Relaxed crystal structures

KFeCl4 (P21/m), relaxed in r2SCAN+U+rVV10:
{"group": "P2_1/m", "cell": {"a": 6.345, "b": 6.871, "c": 8.047, "beta": 107.5}, "sites": [["K", "2e", 0.0491, 0.25, 0.2512], ["Fe", "2e", 0.4455, 0.25, 0.7679], ["Cl", "2e", 0.3766, 0.25, 0.0198], ["Cl", "2e", 0.8109, 0.25, 0.823], ["Cl", "4f", 0.2899, 0.501, 0.6062]]}

Tl3Fe2Cl9 (P-3m1), relaxed in PBE+U:
{"group": "P-3m1", "cell": {"a": 7.043, "c": 8.771}, "sites": [["Tl", "1a", 0, 0, 0], ["Tl", "2d", "1/3", "2/3", 0.6533], ["Fe", "2d", "1/3", "2/3", 0.1797], ["Cl", "3e", 0.5, 0, 0], ["Cl", "6i", 0.1727, 0.8273, 0.3173]]}

K3Fe2Cl9 (P-3m1), relaxed in r2SCAN+U+rVV10:
{"group": "P-3m1", "cell": {"a": 6.837, "c": 8.451}, "sites": [["K", "1a", 0, 0, 0], ["K", "2d", "1/3", "2/3", 0.6567], ["Fe", "2d", "1/3", "2/3", 0.1857], ["Cl", "3e", 0.5, 0, 0], ["Cl", "6i", 0.1689, 0.8311, 0.3253]]}

Tl4Fe3Cl12 (C2/m), relaxed in r2SCAN+U+rVV10:
{"group": "C2/m", "cell": {"a": 11.903, "b": 6.897, "c": 11.942, "beta": 109.08}, "sites": [["Tl", "4i", 0.1292, 0, 0.3854], ["Tl", "4i", 0.3788, 0, 0.1379], ["Fe", "2a", 0, 0, 0], ["Fe", "4i", 0.2454, 0, 0.7387], ["Cl", "4i", 0.1444, 0, 0.8886], ["Cl", "4i", 0.367, 0, 0.6237], ["Cl", "8j", 0.1175, 0.2521, 0.1299], ["Cl", "8j", 0.1258, 0.2444, 0.635]]}

K4Fe3Cl12 (I4/mmm), relaxed in r2SCAN+U+rVV10:
{"group": "I4/mmm", "cell": {"a": 9.827, "c": 9.766}, "sites": [["K", "8f", 0.25, 0.25, 0.25], ["Fe", "2b", 0, 0, 0.5], ["Fe", "4c", 0, 0.5, 0], ["Cl", "4e", 0, 0, 0.2643], ["Cl", "8i", 0.2658, 0, 0], ["Cl", "8j", 0.243, 0.5, 0], ["Cl", "4d", 0, 0.5, 0.25]]}

K4Fe3Cl12 (I4/m), relaxed in r2SCAN+U+rVV10:
{"group": "I4/m", "cell": {"a": 9.698, "c": 9.979}, "sites": [["K", "8f", 0.25, 0.25, 0.25], ["Fe", "2b", 0, 0, 0.5], ["Fe", "4c", 0, 0.5, 0], ["Cl", "4e", 0, 0, 0.2679], ["Cl", "8h", 0.267, 0.0402, 0], ["Cl", "8h", 0.2423, 0.4526, 0], ["Cl", "4d", 0, 0.5, 0.25]]}

Tl4Fe3Cl12 (I4/m), relaxed in r2SCAN+U+rVV10:
{"group": "I4/m", "cell": {"a": 9.817, "c": 9.793}, "sites": [["Tl", "8f", 0.25, 0.25, 0.25], ["Fe", "2b", 0, 0, 0.5], ["Fe", "4c", 0, 0.5, 0], ["Cl", "4e", 0, 0, 0.2645], ["Cl", "8h", 0.2659, 0.0122, 0], ["Cl", "8h", 0.2429, 0.4854, 0], ["Cl", "4d", 0, 0.5, 0.25]]}
